Relaxed crystal structures

Fe5Ga2Si (Pmmn), relaxed in r2SCAN:
{"group": "Pmmn", "origin": 2, "cell": {"a": 4.248, "b": 10.688, "c": 4.273}, "sites": [["Fe", "2a", 0.25, 0.25, 0.2248], ["Fe", "4e", 0.25, 0.1317, 0.7453], ["Fe", "4e", 0.25, 0.6298, 0.7456], ["Ga", "4e", 0.25, 0.0042, 0.2517], ["Si", "2b", 0.25, 0.75, 0.2418]]}
